Relaxed crystal structures

Hf2S5 (P42/nmc), relaxed in r2SCAN+rVV10:
{"group": "P4_2/nmc", "origin": 2, "cell": {"a": 5.062, "c": 9.293}, "sites": [["Hf", "4d", 0.25, 0.25, 0.1476], ["S", "2a", 0.75, 0.25, 0.75], ["S", "8g", 0.25, 0.5048, 0.8952]]}

Hf2S5 (P21/m), relaxed in r2SCAN+rVV10:
{"group": "P2_1/m", "cell": {"a": 10.324, "b": 3.611, "c": 8.852, "beta": 114.49}, "sites": [["Hf", "2e", 0.1328, 0.25, 0.2318], ["Hf", "2e", 0.3974, 0.75, 0.0912], ["S", "2e", 0.0067, 0.75, 0.3322], ["S", "2e", 0.2284, 0.75, 0.4605], ["S", "2e", 0.131, 0.75, 0.0189], ["S", "2e", 0.4145, 0.25, 0.2941], ["S", "2e", 0.652, 0.75, 0.1336]]}

Hf2S5 (Cmcm), relaxed in r2SCAN+rVV10:
{"group": "Cmcm", "cell": {"a": 3.591, "b": 18.431, "c": 9.933}, "sites": [["Hf", "4a", 0, 0, 0], ["Hf", "4c", 0, 0.6342, 0.25], ["S", "4c", 0, 0.03, 0.25], ["S", "8f", 0, 0.5949, 0.9827], ["S", "8f", 0, 0.2171, 0.1449]]}

Hf2S5 (Pbcn), relaxed in r2SCAN+rVV10:
{"group": "Pbcn", "cell": {"a": 7.728, "b": 9.192, "c": 6.892}, "sites": [["Hf", "8d", 0.2077, 0.1537, 1.0313], ["S", "4c", 0, 0.739, 0.25], ["S", "8d", 0.3761, 0.9076, 0.1843], ["S", "8d", 0.1252, 0.8875, 0.8999]]}

Hf2S5 (P-1), relaxed in r2SCAN+rVV10:
{"group": "P-1", "cell": {"a": 5.04, "b": 7.163, "c": 8.836, "alpha": 89.9, "beta": 94.97, "gamma": 90.17}, "sites": [["Hf", "2i", 0.2721, 0.1217, 0.6512], ["Hf", "2i", 0.2743, 0.6263, 0.6564], ["S", "2i", 0.7602, 0.1332, 0.5652], ["S", "2i", 0.7598, 0.6178, 0.5635], ["S", "2i", 0.4901, 0.1221, 0.1728], ["S", "2i", 0.8988, 0.1256, 0.165], ["S", "2i", 0.7005, 0.6295, 0.1648]]}

Hf2S5 (P21/m), relaxed in r2SCAN+rVV10:
{"group": "P2_1/m", "cell": {"a": 46.745, "b": 3.611, "c": 8.864, "beta": 93.22}, "sites": [["Hf", "2e", 0.8071, 0.25, 0.9813], ["Hf", "2e", 0.9151, 0.25, 0.0777], ["Hf", "2e", 0.0237, 0.25, 0.1779], ["Hf", "2e", 0.1325, 0.25, 0.2779], ["Hf", "2e", 0.2422, 0.25, 0.3773], ["Hf", "2e", 0.2978, 0.75, 0.1388], ["Hf", "2e", 0.3409, 0.25, 0.8775], ["Hf", "2e", 0.3863, 0.75, 0.6252], ["Hf", "2e", 0.4316, 0.25, 0.3746], ["Hf", "2e", 0.4773, 0.75, 0.125], ["S", "2e", 0.811, 0.75, 0.773], ["S", "2e", 0.9198, 0.75, 0.8718], ["S", "2e", 0.0284, 0.75, 0.9723], ["S", "2e", 0.1369, 0.75, 0.0719], ["S", "2e", 0.244, 0.75, 0.1684], ["S", "2e", 0.7802, 0.75, 0.129], ["S", "2e", 0.8888, 0.75, 0.2266], ["S", "2e", 0.9974, 0.75, 0.3269], ["S", "2e", 0.1063, 0.75, 0.4275], ["S", "2e", 0.2164, 0.75, 0.5274], ["S", "2e", 0.8244, 0.75, 0.1746], ["S", "2e", 0.9329, 0.75, 0.2716], ["S", "2e", 0.0415, 0.75, 0.3717], ["S", "2e", 0.1505, 0.75, 0.471], ["S", "2e", 0.2608, 0.75, 0.5683], ["S", "2e", 0.2999, 0.25, 0.3334], ["S", "2e", 0.289, 0.25, 0.9341], ["S", "2e", 0.3498, 0.75, 0.0774], ["S", "2e", 0.3332, 0.75, 0.6775], ["S", "2e", 0.3941, 0.25, 0.8242], ["S", "2e", 0.3785, 0.25, 0.4251], ["S", "2e", 0.4393, 0.75, 0.5743], ["S", "2e", 0.4242, 0.75, 0.1746], ["S", "2e", 0.4848, 0.25, 0.325], ["S", "2e", 0.4697, 0.25, 0.925]]}

Hf2S5 (C2/m), relaxed in r2SCAN+rVV10:
{"group": "C2/m", "cell": {"a": 18.784, "b": 3.606, "c": 10.33, "beta": 116.17}, "sites": [["Hf", "4i", 0.3607, 0, 0.139], ["Hf", "4i", 0.7936, 0, 0.3998], ["S", "4i", 0.9102, 0, 0.0175], ["S", "4i", 0.9697, 0, 0.2427], ["S", "4i", 0.7588, 0, 0.1313], ["S", "4i", 0.3904, 0, 0.4222], ["S", "4i", 0.8138, 0, 0.6557]]}

Hf2S5 (Pmma), relaxed in r2SCAN+rVV10:
{"group": "Pmma", "cell": {"a": 28.266, "b": 3.608, "c": 8.874}, "sites": [["Hf", "2f", 0.25, 0.5, 0.2284], ["Hf", "4i", 0.341, 0, 0.5449], ["Hf", "4j", 0.4268, 0.5, 0.271], ["Hf", "2a", 0, 0, 0], ["S", "2e", 0.25, 0, 0.4379], ["S", "4i", 0.287, 0, 0.0556], ["S", "4j", 0.3387, 0.5, 0.3331], ["S", "4j", 0.3024, 0.5, 0.712], ["S", "4j", 0.376, 0.5, 0.7225], ["S", "4i", 0.4341, 0, 0.4639], ["S", "4i", 0.413, 0, 0.0697], ["S", "4j", 0.5133, 0.5, 0.1974]]}

Hf2S5 (P21/m), relaxed in r2SCAN+rVV10:
{"group": "P2_1/m", "cell": {"a": 8.86, "b": 3.611, "c": 18.718, "beta": 91.9}, "sites": [["Hf", "2e", 0.0797, 0.25, 0.3365], ["Hf", "2e", 0.1464, 0.25, 0.0738], ["Hf", "2e", 0.187, 0.25, 0.8016], ["Hf", "2e", 0.6379, 0.25, 0.5566], ["S", "2e", 0.0231, 0.25, 0.2021], ["S", "2e", 0.064, 0.25, 0.9345], ["S", "2e", 0.1139, 0.25, 0.6579], ["S", "2e", 0.1664, 0.25, 0.4661], ["S", "2e", 0.5575, 0.25, 0.4238], ["S", "2e", 0.631, 0.25, 0.2452], ["S", "2e", 0.6503, 0.25, 0.1344], ["S", "2e", 0.6698, 0.25, 0.9704], ["S", "2e", 0.6918, 0.25, 0.8598], ["S", "2e", 0.7201, 0.25, 0.686]]}
